Relaxed structures: Pm-3m Ba3SnO(100) on P6/mmm ZrB2(11-20)

2 cells of Ba3SnO(100) on 3 of ZrB2(11-20), with [010] along [1-100]; the film is strained by +0.8% and −2.1% in the plane and +0.7% along its normal. The learned potential PET-MAD placed the film on the substrate, for up to three pairs of terminations. DFT then relaxed up to 6 Å on each side of the interface, with the rest of the substrate held and the rest of the film rigid, and the same atoms of each slab alone.

The interface (48 B, 18 Ba, 6 O, 6 Sn and 24 Zr atoms), relaxed in r2SCAN+rVV10:
102
Lattice="0 5.4812 0 -10.6414 0 0 0 0 40.96" pbc="T T F"
Zr -7.094 2.74 6.729
Zr -3.547 2.74 6.729
Zr 0 2.74 6.729
B -8.869 0.854 6.864
B -5.322 0.854 6.864
B -1.774 0.854 6.864
B -8.867 4.626 6.863
B -5.32 4.626 6.863
B -1.773 4.626 6.863
Zr -10.64 0 8.341
Zr -7.093 0 8.341
Zr -3.546 0 8.341
B -8.868 1.834 8.326
B -5.32 1.834 8.326
B -1.773 1.834 8.326
B -8.866 3.645 8.328
B -5.319 3.645 8.328
B -1.772 3.645 8.328
B -8.868 0.915 9.936
B -5.321 0.915 9.936
B -1.774 0.915 9.936
Zr -7.094 2.741 9.917
Zr -3.547 2.741 9.917
Zr 0 2.741 9.917
B -8.867 4.567 9.936
B -5.32 4.567 9.936
B -1.773 4.567 9.936
Zr -7.094 0 11.508
Zr -3.547 0 11.508
Zr 0 0 11.508
B -8.868 1.827 11.508
B -5.321 1.827 11.508
B -1.774 1.827 11.508
B -8.868 3.654 11.508
B -5.321 3.654 11.508
B -1.774 3.654 11.508
B -8.869 0.914 13.079
B -5.316 0.913 13.094
B -1.777 0.913 13.103
Zr -7.09 2.741 13.077
Zr -3.543 2.741 13.098
Zr -0.008 2.741 13.085
B -8.869 4.567 13.079
B -5.316 4.568 13.095
B -1.777 4.569 13.104
B -8.866 1.822 14.64
B -8.866 3.66 14.64
Zr -7.084 0 14.661
Zr -3.547 0 14.703
Zr -0.01 0 14.672
B -5.32 1.827 14.673
B -1.777 1.829 14.693
B -5.32 3.655 14.673
B -1.777 3.653 14.693
B -8.86 0.911 16.209
B -8.86 4.571 16.209
B -5.344 0.899 16.297
B -1.762 0.897 16.34
Zr -7.091 2.741 16.274
Zr -3.55 2.741 16.327
Zr -0.004 2.741 16.298
B -5.344 4.585 16.296
B -1.762 4.586 16.339
B -8.858 1.838 17.668
B -5.339 1.89 17.739
B -8.858 3.645 17.668
B -5.337 3.593 17.737
B -1.768 1.893 17.797
B -1.768 3.59 17.797
Zr -10.545 0.001 17.874
Zr -7.157 0.001 17.921
Zr -3.585 0.001 17.924
Ba -3.826 2.744 20.194
Ba -9.026 2.743 20.273
Sn -1.377 0.004 20.415
Sn -6.188 0.005 20.698
Ba -9.036 0.006 23.026
Ba -1.099 2.748 23.14
Ba -3.707 0.006 23.169
O -9.069 2.747 23.212
Ba -6.356 2.747 23.183
O -3.71 2.746 23.283
Sn -6.388 0.005 25.881
Sn -1.067 0.005 25.881
Ba -9.048 2.746 25.881
Ba -3.727 2.746 25.881
Ba -9.048 0.005 28.619
Ba -3.727 0.005 28.619
O -9.048 2.746 28.619
Ba -6.388 2.746 28.619
O -3.727 2.746 28.619
Ba -1.067 2.746 28.619
Ba -9.051 2.74 31.364
Ba -3.73 2.74 31.364
Sn -6.391 0.003 31.542
Sn -1.071 0.003 31.542
O -9.055 2.739 33.922
O -3.735 2.739 33.922
Ba -9.053 0 34.063
Ba -3.732 0 34.063
Ba -6.395 2.743 34.155
Ba -1.074 2.743 34.155

The slab of P6/mmm ZrB2(11-20) alone (48 B and 24 Zr atoms), relaxed in r2SCAN+rVV10:
72
Lattice="0 5.4812 0 -10.6414 0 0 0 0 25.6" pbc="T T F"
Zr -7.094 2.74 7.235
Zr -3.547 2.74 7.235
Zr 0 2.74 7.235
B -8.869 0.854 7.369
B -5.322 0.854 7.369
B -1.774 0.854 7.369
B -8.867 4.626 7.368
B -5.32 4.626 7.368
B -1.773 4.626 7.368
Zr -10.64 0 8.846
Zr -7.093 0 8.846
Zr -3.546 0 8.846
B -8.868 1.834 8.831
B -5.32 1.834 8.831
B -1.773 1.834 8.831
B -8.866 3.645 8.833
B -5.319 3.645 8.833
B -1.772 3.645 8.833
B -8.868 0.915 10.441
B -5.321 0.915 10.441
B -1.774 0.915 10.441
Zr -7.094 2.741 10.422
Zr -3.547 2.741 10.422
Zr 0 2.741 10.422
B -8.867 4.567 10.441
B -5.32 4.567 10.441
B -1.773 4.567 10.441
Zr -7.094 0 12.013
Zr -3.547 0 12.013
Zr 0 0 12.013
B -8.868 1.827 12.013
B -5.321 1.827 12.013
B -1.774 1.827 12.013
B -8.868 3.654 12.013
B -5.321 3.654 12.013
B -1.774 3.654 12.013
B -8.868 0.915 13.596
B -5.321 0.915 13.596
B -1.774 0.915 13.596
Zr -7.094 2.741 13.583
Zr -3.547 2.741 13.583
Zr 0 2.741 13.583
B -8.868 4.566 13.596
B -5.321 4.566 13.596
B -1.774 4.566 13.596
Zr -7.094 0 15.175
Zr -3.547 0 15.175
Zr 0 0 15.175
B -8.868 1.822 15.176
B -5.321 1.822 15.176
B -1.774 1.822 15.176
B -8.868 3.659 15.176
B -5.321 3.659 15.176
B -1.774 3.659 15.176
B -8.868 0.899 16.788
B -5.321 0.898 16.788
B -1.773 0.898 16.788
Zr -7.094 2.74 16.781
Zr -3.547 2.74 16.781
Zr 0 2.74 16.781
B -8.868 4.583 16.788
B -5.321 4.583 16.788
B -1.773 4.583 16.788
B -8.868 1.887 18.245
B -5.321 1.888 18.244
B -1.774 1.888 18.245
B -8.868 3.593 18.244
B -5.321 3.592 18.244
B -1.774 3.592 18.244
Zr -7.095 0.001 18.41
Zr -3.547 0.001 18.41
Zr 0 0.001 18.41

The strained slab of Pm-3m Ba3SnO(100) alone (18 Ba, 6 O and 6 Sn atoms), relaxed in r2SCAN+rVV10:
30
Lattice="0 5.4812 0 -10.6414 0 0 0 0 28" pbc="T T F"
Ba -9.045 2.75 7.094
Ba -3.723 2.75 7.093
Sn -6.384 0.01 7.603
Sn -1.064 0.01 7.603
Ba -9.044 0.009 9.95
O -3.723 2.75 9.885
O -9.044 2.75 9.884
Ba -6.383 2.75 9.942
Ba -1.063 2.75 9.943
Ba -3.724 0.009 9.95
Sn -6.382 0.008 12.697
Sn -1.061 0.008 12.697
Ba -9.042 2.749 12.697
Ba -3.722 2.749 12.697
Ba -9.042 0.008 15.434
Ba -3.722 0.008 15.434
O -9.042 2.749 15.434
Ba -6.382 2.749 15.434
O -3.722 2.749 15.434
Ba -1.061 2.749 15.434
Ba -9.045 2.743 18.179
Ba -3.724 2.743 18.179
Sn -6.386 0.005 18.357
Sn -1.065 0.005 18.357
O -9.05 2.741 20.737
O -3.729 2.741 20.737
Ba -9.048 0.003 20.878
Ba -3.727 0.003 20.878
Ba -6.389 2.745 20.97
Ba -1.068 2.745 20.97

The interface (48 B, 18 Ba, 6 O, 6 Sn and 24 Zr atoms), relaxed in r2SCAN+rVV10:
102
Lattice="0 5.4812 0 -10.6414 0 0 0 0 40.96" pbc="T T F"
Zr -7.094 2.74 6.707
Zr -3.547 2.74 6.707
Zr 0 2.74 6.707
B -8.869 0.854 6.841
B -5.322 0.854 6.841
B -1.774 0.854 6.841
B -8.867 4.626 6.841
B -5.32 4.626 6.841
B -1.773 4.626 6.841
Zr -10.64 0 8.319
Zr -7.093 0 8.319
Zr -3.546 0 8.319
B -8.868 1.834 8.304
B -5.32 1.834 8.304
B -1.773 1.834 8.304
B -8.866 3.645 8.306
B -5.319 3.645 8.306
B -1.772 3.645 8.306
B -8.868 0.915 9.914
B -5.321 0.915 9.914
B -1.774 0.915 9.914
Zr -7.094 2.741 9.895
Zr -3.547 2.741 9.895
Zr 0 2.741 9.895
B -8.867 4.567 9.914
B -5.32 4.567 9.914
B -1.773 4.567 9.914
Zr -7.094 0 11.486
Zr -3.547 0 11.486
Zr 0 0 11.486
B -8.868 1.827 11.486
B -5.321 1.827 11.486
B -1.774 1.827 11.486
B -8.868 3.654 11.486
B -5.321 3.654 11.486
B -1.774 3.654 11.486
Zr -3.546 2.741 13.045
B -8.867 0.914 13.091
B -5.335 0.914 13.06
B -1.758 0.914 13.062
Zr -10.633 2.741 13.068
Zr -7.103 2.741 13.068
B -8.867 4.567 13.091
B -5.335 4.567 13.06
B -1.758 4.567 13.062
Zr -3.545 0 14.611
B -5.34 1.825 14.626
B -1.756 1.825 14.632
B -5.34 3.656 14.626
B -1.756 3.656 14.632
Zr -10.627 0 14.673
Zr -7.109 0 14.669
B -8.866 1.828 14.699
B -8.866 3.653 14.699
B -5.329 0.908 16.202
B -1.762 0.908 16.212
Zr -3.543 2.74 16.213
B -5.329 4.574 16.202
B -1.762 4.573 16.212
Zr -10.627 2.741 16.313
Zr -7.112 2.74 16.317
B -8.863 0.894 16.357
B -8.863 4.587 16.356
Zr -3.552 0 17.653
B -5.275 1.856 17.68
B -1.822 1.858 17.704
B -5.275 3.625 17.68
B -1.822 3.623 17.704
B -8.88 1.862 17.882
B -8.88 3.619 17.882
Zr -0.135 0 18.02
Zr -6.928 0 18.053
Ba -0.442 2.741 20.128
O -6.543 0 20.201
Ba -6.289 2.741 20.203
O -0.568 0 20.261
Ba -3.22 0.001 20.5
Ba -8.831 0 21.044
Sn -3.4 2.74 23.106
Ba -6 5.48 23.118
Ba -0.818 5.48 23.204
Sn -8.725 2.74 23.372
Ba -6.064 2.74 25.891
Ba -0.744 2.74 25.891
Ba -8.725 5.48 25.891
O -6.064 5.48 25.891
Ba -3.404 5.48 25.891
O -0.744 5.48 25.891
Sn -8.725 2.74 28.628
Sn -3.404 2.74 28.628
Ba -6.064 5.48 28.628
Ba -0.744 5.48 28.628
Ba -6.066 2.747 31.347
Ba -0.746 2.747 31.347
Ba -8.728 0.004 31.353
Ba -3.407 0.004 31.353
O -6.07 5.48 31.504
O -0.749 5.48 31.504
Sn -8.728 2.745 33.799
Sn -3.408 2.745 33.799
Ba -6.07 0 34.271
Ba -0.749 0 34.271

The strained slab of Pm-3m Ba3SnO(100) alone (18 Ba, 6 O and 6 Sn atoms), relaxed in r2SCAN+rVV10:
30
Lattice="0 5.4812 0 -10.6414 0 0 0 0 28" pbc="T T F"
Ba -8.702 5.474 6.862
Ba -3.382 5.474 6.862
Ba -6.042 2.734 7.217
Ba -0.721 2.734 7.216
O -6.043 5.474 7.257
O -0.723 5.474 7.257
Sn -8.702 2.734 9.746
Sn -3.381 2.734 9.746
Ba -6.042 5.475 9.834
Ba -0.721 5.475 9.834
Ba -6.04 2.735 12.577
Ba -0.719 2.735 12.577
Ba -8.7 5.476 12.577
O -6.04 5.476 12.577
Ba -3.38 5.476 12.577
O -0.719 5.476 12.577
Sn -8.7 2.735 15.315
Sn -3.38 2.735 15.315
Ba -6.04 5.476 15.315
Ba -0.719 5.476 15.315
Ba -6.042 2.742 18.033
Ba -0.721 2.742 18.033
Ba -8.703 5.48 18.039
Ba -3.382 5.48 18.039
O -6.045 5.475 18.191
O -0.725 5.475 18.191
Sn -8.704 2.74 20.486
Sn -3.383 2.74 20.486
Ba -6.045 5.476 20.958
Ba -0.725 5.476 20.958
